Relaxed structures: Fm-3m Al(100) on I4/mmm SrGa4(101)

12 cells of Al(100) on 4 of SrGa4(101), with [011] along [010]; the film is strained by +4.4% and +2.4% in the plane and −3.2% along its normal. The learned potential PET-MAD placed the film on the substrate, for up to three pairs of terminations. DFT then relaxed up to 6 Å on each side of the interface, with the rest of the substrate held and the rest of the film rigid, and the same atoms of each slab alone.

The interface (Al72Ga48Sr12), relaxed in r2SCAN+rVV10:
132
Lattice="-8.8104 0 0 0 -11.5182 0 0 0 35.84" pbc="T T F"
Ga -8.802 -11.487 6.59
Ga -4.396 -11.487 6.59
Ga -6.599 -5.728 6.59
Ga -2.194 -5.728 6.59
Ga -8.799 -6.849 6.817
Ga -4.394 -6.849 6.817
Ga -6.596 -1.09 6.817
Ga -2.191 -1.09 6.817
Sr -6.599 -9.206 7.885
Sr -2.194 -9.206 7.885
Sr -8.802 -3.447 7.885
Sr -4.397 -3.447 7.885
Ga -6.615 -5.832 9.157
Ga -2.21 -5.832 9.157
Ga -4.412 -0.073 9.157
Ga -0.007 -0.073 9.157
Ga -4.412 -7.172 9.508
Ga -0.007 -7.172 9.508
Ga -6.615 -1.413 9.508
Ga -2.209 -1.413 9.508
Ga -8.805 -9.445 10.573
Ga -4.399 -9.445 10.573
Ga -6.602 -3.686 10.573
Ga -2.197 -3.686 10.573
Ga -6.605 -10.792 11.071
Ga -2.2 -10.792 11.071
Ga -8.808 -5.033 11.071
Ga -4.402 -5.033 11.071
Sr -6.608 -7.444 12.12
Sr -2.203 -7.444 12.12
Sr -4.405 -1.685 12.12
Sr 0 -1.685 12.12
Ga -4.404 -9.837 13.194
Ga -0.008 -9.834 13.197
Ga -6.612 -4.093 13.172
Ga -2.205 -4.058 13.206
Ga -6.614 -11.187 13.615
Ga -2.205 -11.16 13.648
Ga -4.388 -5.415 13.619
Ga -0.025 -5.413 13.622
Ga -4.378 -7.662 14.679
Ga -0.028 -7.658 14.685
Ga -6.609 -1.93 14.653
Ga -2.2 -1.882 14.717
Ga -6.61 -9.001 15.018
Ga -4.381 -3.259 15.094
Ga -0.023 -3.26 15.107
Ga -2.202 -9.021 15.187
Sr -6.608 -5.675 16.168
Sr -8.791 -11.461 16.32
Sr -4.428 -11.459 16.302
Sr -2.209 -5.719 16.414
Ga -6.606 -2.269 17.213
Ga -4.49 -7.955 17.252
Ga -8.732 -7.945 17.262
Ga -2.211 -2.182 17.308
Ga -6.608 -9.323 17.515
Ga -4.457 -3.564 17.636
Ga -8.765 -3.564 17.656
Ga -2.211 -9.27 17.777
Al -6.651 -7.386 19.374
Al -6.649 -4.601 19.416
Al -3.705 -1.675 19.504
Al -0.782 -1.679 19.52
Al -3.731 -10.436 19.582
Al -0.754 -10.442 19.598
Al -3.638 -7.466 19.616
Al -0.842 -7.465 19.61
Al -6.656 -10.47 19.684
Al -3.651 -4.721 19.675
Al -0.839 -4.72 19.673
Al -6.664 -1.681 19.673
Al -8.113 -8.911 21.428
Al -5.187 -8.914 21.423
Al -5.172 -3.196 21.441
Al -2.244 -8.972 21.508
Al -8.088 -6.053 21.479
Al -5.213 -6.056 21.479
Al -8.132 -3.2 21.451
Al -2.246 -3.15 21.461
Al -2.247 -0.29 21.512
Al -2.244 -6.101 21.609
Al -8.142 -0.322 21.566
Al -5.16 -0.322 21.551
Al -6.649 -10.373 23.459
Al -3.725 -10.369 23.474
Al -0.767 -10.369 23.477
Al -6.651 -7.517 23.468
Al -3.734 -7.51 23.476
Al -0.758 -7.51 23.477
Al -6.649 -4.608 23.463
Al -3.72 -4.615 23.465
Al -0.773 -4.615 23.468
Al -6.649 -1.752 23.469
Al -3.708 -1.76 23.474
Al -0.785 -1.76 23.476
Al -8.119 -8.944 25.469
Al -5.183 -8.944 25.469
Al -2.246 -8.944 25.469
Al -8.119 -6.064 25.469
Al -5.183 -6.064 25.469
Al -2.246 -6.064 25.469
Al -8.119 -3.185 25.469
Al -5.183 -3.185 25.469
Al -2.246 -3.185 25.469
Al -8.119 -0.305 25.469
Al -5.183 -0.305 25.469
Al -2.246 -0.305 25.469
Al -6.652 -10.385 27.424
Al -3.715 -10.385 27.424
Al -0.778 -10.385 27.424
Al -6.652 -7.505 27.424
Al -3.715 -7.505 27.424
Al -0.778 -7.505 27.424
Al -6.652 -4.626 27.424
Al -3.715 -4.626 27.424
Al -0.778 -4.626 27.424
Al -6.652 -1.746 27.424
Al -3.715 -1.746 27.424
Al -0.778 -1.746 27.424
Al -8.123 -8.947 29.399
Al -5.186 -8.947 29.399
Al -2.249 -8.947 29.399
Al -8.123 -6.067 29.399
Al -5.186 -6.067 29.399
Al -2.249 -6.067 29.399
Al -8.123 -3.188 29.399
Al -5.186 -3.188 29.399
Al -2.249 -3.188 29.399
Al -8.123 -0.308 29.399
Al -5.186 -0.308 29.399
Al -2.249 -0.308 29.399

The strained slab of Fm-3m Al(100) alone (Al72), relaxed in r2SCAN+rVV10:
72
Lattice="-8.8104 0 0 0 -11.5182 0 0 0 23.04" pbc="T T F"
Al -6.652 -10.356 6.503
Al -3.715 -10.356 6.503
Al -0.778 -10.356 6.503
Al -6.652 -7.477 6.503
Al -3.715 -7.477 6.503
Al -0.778 -7.477 6.503
Al -6.652 -4.597 6.503
Al -3.715 -4.597 6.503
Al -0.778 -4.597 6.503
Al -6.652 -1.718 6.503
Al -3.715 -1.718 6.503
Al -0.778 -1.718 6.503
Al -8.12 -8.916 8.462
Al -5.183 -8.916 8.462
Al -2.247 -8.916 8.462
Al -8.12 -6.037 8.462
Al -5.183 -6.037 8.462
Al -2.247 -6.037 8.462
Al -8.12 -3.157 8.462
Al -5.183 -3.157 8.462
Al -2.247 -3.157 8.462
Al -8.12 -0.278 8.462
Al -5.183 -0.278 8.462
Al -2.247 -0.278 8.462
Al -6.652 -10.356 10.441
Al -3.715 -10.356 10.441
Al -0.778 -10.356 10.441
Al -6.652 -7.476 10.441
Al -3.715 -7.476 10.441
Al -0.778 -7.476 10.441
Al -6.652 -4.597 10.441
Al -3.715 -4.597 10.441
Al -0.778 -4.597 10.441
Al -6.652 -1.717 10.441
Al -3.715 -1.717 10.441
Al -0.778 -1.717 10.441
Al -8.119 -8.915 12.502
Al -5.182 -8.915 12.502
Al -2.245 -8.915 12.502
Al -8.119 -6.036 12.502
Al -5.182 -6.036 12.502
Al -2.245 -6.036 12.502
Al -8.119 -3.156 12.502
Al -5.182 -3.156 12.502
Al -2.245 -3.156 12.502
Al -8.119 -0.277 12.502
Al -5.182 -0.277 12.502
Al -2.245 -0.277 12.502
Al -6.652 -10.356 14.457
Al -3.715 -10.356 14.457
Al -0.778 -10.356 14.457
Al -6.652 -7.477 14.457
Al -3.715 -7.477 14.457
Al -0.778 -7.477 14.457
Al -6.652 -4.597 14.457
Al -3.715 -4.597 14.457
Al -0.778 -4.597 14.457
Al -6.652 -1.718 14.457
Al -3.715 -1.718 14.457
Al -0.778 -1.718 14.457
Al -8.123 -8.918 16.431
Al -5.186 -8.918 16.431
Al -2.249 -8.918 16.431
Al -8.123 -6.039 16.431
Al -5.186 -6.039 16.431
Al -2.249 -6.039 16.431
Al -8.123 -3.159 16.431
Al -5.186 -3.159 16.431
Al -2.249 -3.159 16.431
Al -8.123 -0.28 16.431
Al -5.186 -0.28 16.431
Al -2.249 -0.28 16.431

The interface (Al72Ga48Sr12), relaxed in r2SCAN+rVV10:
132
Lattice="-8.8104 0 0 0 -11.5182 0 0 0 35.84" pbc="T T F"
Sr -6.611 -10.954 6.62
Sr -2.206 -10.954 6.62
Sr -4.409 -5.195 6.62
Sr -0.003 -5.195 6.62
Ga -6.61 -7.586 7.164
Ga -2.205 -7.586 7.164
Ga -4.407 -1.826 7.164
Ga -0.002 -1.826 7.164
Ga -4.407 -8.793 7.846
Ga -0.002 -8.793 7.846
Ga -6.609 -3.034 7.846
Ga -2.204 -3.034 7.846
Ga -4.408 -11.19 8.917
Ga -0.003 -11.19 8.917
Ga -6.61 -5.431 8.917
Ga -2.205 -5.431 8.917
Ga -4.41 -6.762 9.468
Ga -0.005 -6.762 9.468
Ga -6.612 -1.003 9.468
Ga -2.207 -1.003 9.468
Sr -6.61 -9.15 10.462
Sr -2.205 -9.15 10.462
Sr -4.408 -3.39 10.462
Sr -0.003 -3.39 10.462
Ga -6.609 -5.828 11.506
Ga -2.203 -5.828 11.506
Ga -4.406 -0.069 11.506
Ga -0.001 -0.069 11.506
Ga -4.405 -7.132 12.042
Ga 0 -7.132 12.042
Ga -6.608 -1.373 12.042
Ga -2.203 -1.373 12.042
Ga -8.807 -9.426 13.033
Ga -4.409 -9.425 13.04
Ga -6.607 -3.666 13.039
Ga -2.211 -3.667 13.033
Ga -6.601 -10.73 13.51
Ga -2.21 -10.722 13.477
Ga -8.808 -4.961 13.472
Ga -4.415 -4.971 13.513
Sr -6.594 -7.444 14.594
Sr -2.219 -7.415 14.563
Sr -8.801 -1.652 14.56
Sr -4.421 -1.688 14.597
Ga -4.407 -9.864 15.713
Ga -0.002 -9.912 15.667
Ga -6.613 -4.107 15.709
Ga -2.206 -4.149 15.67
Ga -2.227 -11.247 16.006
Ga -8.796 -5.493 15.995
Ga -6.592 -11.209 16.08
Ga -4.425 -5.444 16.086
Ga -0.042 -7.662 17.127
Ga -2.151 -1.899 17.138
Ga -4.354 -7.627 17.233
Ga -6.673 -1.87 17.228
Ga -2.138 -9.163 17.45
Ga -0.056 -3.413 17.431
Ga -6.692 -9.121 17.624
Ga -4.332 -3.356 17.641
Al -2.673 -7.486 19.424
Al -8.428 -1.718 19.402
Al -8.472 -10.47 19.457
Al -5.53 -10.482 19.541
Al -5.538 -7.542 19.547
Al -5.563 -4.722 19.537
Al -2.625 -4.713 19.472
Al -2.627 -10.483 19.558
Al -8.463 -7.581 19.609
Al -8.472 -4.723 19.559
Al -5.55 -1.789 19.558
Al -2.635 -1.821 19.607
Al -4.068 -8.979 21.413
Al -1.163 -9.002 21.405
Al -1.151 -6.12 21.445
Al -7.032 -3.218 21.409
Al -1.121 -3.238 21.402
Al -1.132 -0.359 21.441
Al -7.003 -9.023 21.453
Al -7.022 -6.128 21.476
Al -4.078 -6.096 21.459
Al -4.092 -3.264 21.459
Al -4.074 -0.369 21.479
Al -7.02 -0.338 21.454
Al -8.492 -10.422 23.418
Al -5.545 -10.431 23.42
Al -2.604 -10.436 23.418
Al -8.496 -7.55 23.419
Al -5.544 -7.564 23.422
Al -2.609 -7.566 23.417
Al -8.491 -4.677 23.419
Al -5.553 -4.671 23.421
Al -2.603 -4.663 23.418
Al -8.486 -1.807 23.417
Al -5.554 -1.803 23.422
Al -2.598 -1.791 23.42
Al -7.016 -8.993 25.424
Al -4.079 -8.993 25.424
Al -1.143 -8.993 25.424
Al -7.016 -6.114 25.424
Al -4.079 -6.114 25.424
Al -1.143 -6.114 25.424
Al -7.016 -3.234 25.424
Al -4.079 -3.234 25.424
Al -1.143 -3.234 25.424
Al -7.016 -0.355 25.424
Al -4.079 -0.355 25.424
Al -1.143 -0.355 25.424
Al -8.485 -10.434 27.379
Al -5.548 -10.434 27.379
Al -2.612 -10.434 27.379
Al -8.485 -7.554 27.379
Al -5.548 -7.554 27.379
Al -2.612 -7.554 27.379
Al -8.485 -4.675 27.379
Al -5.548 -4.675 27.379
Al -2.612 -4.675 27.379
Al -8.485 -1.795 27.379
Al -5.548 -1.795 27.379
Al -2.612 -1.795 27.379
Al -7.02 -8.996 29.353
Al -4.083 -8.996 29.353
Al -1.146 -8.996 29.353
Al -7.02 -6.116 29.353
Al -4.083 -6.116 29.353
Al -1.146 -6.116 29.353
Al -7.02 -3.237 29.353
Al -4.083 -3.237 29.353
Al -1.146 -3.237 29.353
Al -7.02 -0.357 29.353
Al -4.083 -0.357 29.353
Al -1.146 -0.357 29.353

The interface (Al72Ga48Sr12), relaxed in r2SCAN+rVV10:
132
Lattice="-8.8104 0 0 0 -11.5182 0 0 0 38.4" pbc="T T F"
Ga -6.611 -7.538 7.591
Ga -2.206 -7.538 7.591
Ga -4.408 -1.779 7.591
Ga -0.003 -1.779 7.591
Ga -4.407 -8.681 8.013
Ga -0.002 -8.681 8.013
Ga -6.61 -2.922 8.013
Ga -2.205 -2.922 8.013
Ga -4.409 -11.068 8.761
Ga -0.003 -11.068 8.761
Ga -6.611 -5.308 8.761
Ga -2.206 -5.308 8.761
Ga -4.407 -6.604 9.581
Ga -0.002 -6.604 9.581
Ga -6.61 -0.845 9.581
Ga -2.205 -0.845 9.581
Sr -6.608 -9.153 10.587
Sr -2.203 -9.153 10.587
Sr -4.406 -3.394 10.587
Sr -0.001 -3.394 10.587
Ga -6.608 -5.819 11.483
Ga -2.203 -5.819 11.483
Ga -4.406 -0.06 11.483
Ga 0 -0.06 11.483
Ga -8.809 -7.108 12.159
Ga -4.404 -7.108 12.159
Ga -6.607 -1.348 12.159
Ga -2.202 -1.348 12.159
Ga -4.405 -9.441 13.081
Ga 0 -9.441 13.081
Ga -6.608 -3.682 13.081
Ga -2.203 -3.682 13.081
Ga -6.607 -10.757 13.615
Ga -2.203 -10.749 13.628
Ga -4.401 -4.996 13.632
Ga -0.003 -4.996 13.631
Sr -6.605 -7.465 14.747
Sr -2.2 -7.448 14.747
Sr -8.806 -1.699 14.757
Sr -4.403 -1.699 14.757
Ga -4.39 -9.755 15.658
Ga -0.004 -9.756 15.659
Ga -6.603 -4.013 15.661
Ga -2.199 -4.004 15.658
Ga -6.602 -11.09 16.168
Ga -2.197 -11.074 16.2
Ga -8.805 -5.337 16.197
Ga -4.402 -5.335 16.201
Ga -2.199 -1.838 17.45
Ga -4.386 -7.609 17.527
Ga -0.004 -7.608 17.536
Ga -6.602 -1.808 17.63
Sr -8.727 -10.781 18.477
Sr -4.473 -10.785 18.478
Sr -2.192 -5.061 18.497
Sr -6.611 -4.973 18.496
Ga -6.595 -8.148 18.831
Ga -4.322 -2.433 18.883
Ga -0.072 -2.427 18.869
Ga -2.197 -8.245 19.08
Al -6.571 -1.057 20.767
Al -6.581 -9.683 20.994
Al -3.636 -6.734 21.027
Al -0.686 -6.737 21.007
Al -3.802 -3.89 21.075
Al -0.523 -3.895 21.06
Al -3.628 -0.976 21.115
Al -0.701 -0.978 21.119
Al -3.562 -9.59 21.242
Al -6.566 -6.758 21.156
Al -0.756 -9.586 21.256
Al -6.567 -3.843 21.404
Al -8.004 -11.065 23.011
Al -5.133 -11.062 23.003
Al -8.027 -8.168 23.028
Al -5.107 -8.174 23.024
Al -2.159 -5.284 22.967
Al -2.163 -2.454 22.973
Al -2.163 -11.074 23.102
Al -2.162 -8.088 23.085
Al -8.063 -5.334 23.103
Al -5.073 -5.334 23.107
Al -8.057 -2.341 23.064
Al -5.081 -2.337 23.067
Al -6.567 -9.594 25.029
Al -3.632 -9.609 25.008
Al -0.69 -9.61 25.008
Al -3.619 -6.72 25.045
Al -0.705 -6.72 25.045
Al -6.567 -3.848 25.003
Al -3.629 -3.834 25.012
Al -0.695 -3.833 25.013
Al -6.566 -0.952 25.031
Al -3.62 -0.962 25.039
Al -0.704 -0.963 25.04
Al -6.566 -6.734 25.052
Al -8.035 -11.034 27.046
Al -5.098 -11.034 27.046
Al -2.162 -11.034 27.046
Al -8.035 -8.154 27.046
Al -5.098 -8.154 27.046
Al -2.162 -8.154 27.046
Al -8.035 -5.274 27.046
Al -5.098 -5.274 27.046
Al -2.162 -5.274 27.046
Al -8.035 -2.395 27.046
Al -5.098 -2.395 27.046
Al -2.162 -2.395 27.046
Al -6.568 -9.595 29
Al -3.631 -9.595 29
Al -0.694 -9.595 29
Al -6.568 -6.715 29
Al -3.631 -6.715 29
Al -0.694 -6.715 29
Al -6.568 -3.836 29
Al -3.631 -3.836 29
Al -0.694 -3.836 29
Al -6.568 -0.956 29
Al -3.631 -0.956 29
Al -0.694 -0.956 29
Al -8.039 -11.036 30.975
Al -5.102 -11.036 30.975
Al -2.165 -11.036 30.975
Al -8.039 -8.157 30.975
Al -5.102 -8.157 30.975
Al -2.165 -8.157 30.975
Al -8.039 -5.277 30.975
Al -5.102 -5.277 30.975
Al -2.165 -5.277 30.975
Al -8.039 -2.398 30.975
Al -5.102 -2.398 30.975
Al -2.165 -2.398 30.975
